Relaxed surfaces of NiGaGe (F-43m)

Miller indices refer to the conventional cell with roughly a = 5.6 Å. A slab's termination, or an adsorbate's site, needn't be the most stable one. Unless it was free, the lattice is the bulk crystal's, which may come from another functional.

A (111) slab with C added as an adsorbate (CGa9Ge9Ni9), relaxed in RPBE with the first 15 atoms held:
28
Lattice="0 7.065 0 -6.1185 3.5325 0 0 0 22.3062" pbc="T T F"
Ge 0 0 5.824
Ge -2.039 3.533 5.824
Ge -4.079 7.065 5.824
Ni -2.039 1.178 6.574
Ni -4.079 4.71 6.574
Ni 0 4.71 6.574
Ga -4.079 2.355 7.372
Ga 0 2.355 7.372
Ga -2.039 5.888 7.372
Ge -2.039 1.178 9.07
Ge -4.079 4.71 9.07
Ge 0 4.71 9.07
Ni -4.079 2.355 9.903
Ni 0 2.355 9.903
Ni -2.039 5.888 9.903
Ga -2.084 3.558 10.689
Ga -4.053 7.072 10.729
Ga -6.111 10.571 10.729
Ge -0.053 2.386 12.283
Ge -1.892 5.833 12.427
Ge -3.958 9.32 12.427
Ni -1.923 3.465 13.222
Ni -5.844 3.628 13.281
Ni -4.024 6.78 13.281
C -4.842 5.15 13.653
Ga -1.996 8.145 14.023
Ga -6.012 8.253 14.023
Ga -3.436 4.339 14.917

A (111) slab with C added as an adsorbate (CGa9Ge9Ni9), relaxed in RPBE with the first 15 atoms held:
28
Lattice="0 7.065 0 -6.1185 3.5325 0 0 0 22.3062" pbc="T T F"
Ga -2.039 1.178 5.756
Ga -4.079 4.71 5.756
Ga 0 4.71 5.756
Ni 0 0 6.592
Ni -2.039 3.533 6.592
Ni -4.079 7.065 6.592
Ge -4.079 2.355 7.377
Ge 0 2.355 7.377
Ge -2.039 5.888 7.377
Ga 0 0 9.07
Ga -2.039 3.533 9.07
Ga -4.079 7.065 9.07
Ni -4.079 2.355 9.903
Ni 0 2.355 9.903
Ni -2.039 5.888 9.903
Ge -4.084 4.687 10.702
Ge 0 4.741 10.706
Ge -2.035 8.22 10.702
Ga 0 2.397 12.313
Ga -2.104 5.701 12.453
Ga -4.015 9.234 12.453
Ni 0 4.587 13.23
Ni -4.265 4.521 13.264
Ni -1.854 8.054 13.264
C 0 0.778 13.577
Ge -2.096 3.442 14.006
Ge -4.022 6.975 14.006
Ge 0 6.387 14.835

A (111) slab with C added as an adsorbate (CGa9Ge9Ni9), relaxed in RPBE with the first 15 atoms held:
28
Lattice="0 7.065 0 -6.1185 3.5325 0 0 0 22.3062" pbc="T T F"
Ge 0 0 5.824
Ge -2.039 3.533 5.824
Ge -4.079 7.065 5.824
Ni -2.039 1.178 6.574
Ni -4.079 4.71 6.574
Ni 0 4.71 6.574
Ga -4.079 2.355 7.372
Ga 0 2.355 7.372
Ga -2.039 5.888 7.372
Ge -2.039 1.178 9.07
Ge -4.079 4.71 9.07
Ge 0 4.71 9.07
Ni -4.079 2.355 9.903
Ni 0 2.355 9.903
Ni -2.039 5.888 9.903
Ga -2.047 3.517 10.708
Ga -4.068 7.071 10.74
Ga -0.017 7.066 10.708
Ge -0.144 2.272 12.345
Ge -4.201 2.498 12.345
Ge -1.977 5.71 12.345
Ni -3.21 7.567 13.163
Ni -2.21 3.457 13.317
Ni -0.151 6.955 13.317
C -4.772 6.665 13.577
Ga -0.024 4.59 14.134
Ga -4.195 4.75 14.134
Ga -1.456 1.515 14.681

A (111) slab with CH3 added as an adsorbate (CGa9Ge9H3Ni9), relaxed in RPBE with the first 15 atoms held:
31
Lattice="0 7.065 0 -6.1185 3.5325 0 0 0 22.3062" pbc="T T F"
Ga -2.039 1.178 5.756
Ga -4.079 4.71 5.756
Ga 0 4.71 5.756
Ni 0 0 6.592
Ni -2.039 3.533 6.592
Ni -4.079 7.065 6.592
Ge -4.079 2.355 7.377
Ge 0 2.355 7.377
Ge -2.039 5.888 7.377
Ga 0 0 9.07
Ga -2.039 3.533 9.07
Ga -4.079 7.065 9.07
Ni -4.079 2.355 9.903
Ni 0 2.355 9.903
Ni -2.039 5.888 9.903
Ge -2.035 1.175 10.667
Ge -4.084 4.707 10.667
Ge 0 4.715 10.667
Ga 0 2.33 12.449
Ga -4.1 2.367 12.449
Ga -2.018 5.9 12.449
Ni -2.058 1.188 13.158
Ni -4.06 4.721 13.158
Ni 0 4.688 13.158
Ge -2.039 3.533 13.919
Ge -4.079 7.065 13.919
Ge 0 0 13.96
C 0 0 15.976
H -0.002 1.038 16.33
H -5.219 3.015 16.33
H -0.898 6.545 16.33

A (111) slab with CH3 added as an adsorbate (CGa9Ge9H3Ni9), relaxed in RPBE with the first 15 atoms held:
31
Lattice="0 7.065 0 -6.1185 3.5325 0 0 0 22.3062" pbc="T T F"
Ge 0 0 5.824
Ge -2.039 3.533 5.824
Ge -4.079 7.065 5.824
Ni -2.039 1.178 6.574
Ni -4.079 4.71 6.574
Ni 0 4.71 6.574
Ga -4.079 2.355 7.372
Ga 0 2.355 7.372
Ga -2.039 5.888 7.372
Ge -2.039 1.178 9.07
Ge -4.079 4.71 9.07
Ge 0 4.71 9.07
Ni -4.079 2.355 9.903
Ni 0 2.355 9.903
Ni -2.039 5.888 9.903
Ga -2.038 3.532 10.6
Ga -4.078 7.067 10.601
Ga -0.001 7.063 10.601
Ge -4.09 2.423 12.448
Ge -6.076 5.863 12.449
Ge -2.104 5.863 12.448
Ni -2.034 3.529 13.085
Ni -4.091 7.091 13.085
Ni -0.029 7.062 13.085
Ga -0.011 4.717 13.84
Ga -2.051 8.248 13.84
Ga -4.091 4.717 14.061
C -4.085 4.714 16.079
H -4.082 3.676 16.437
H -3.185 5.23 16.437
H -4.979 5.23 16.451
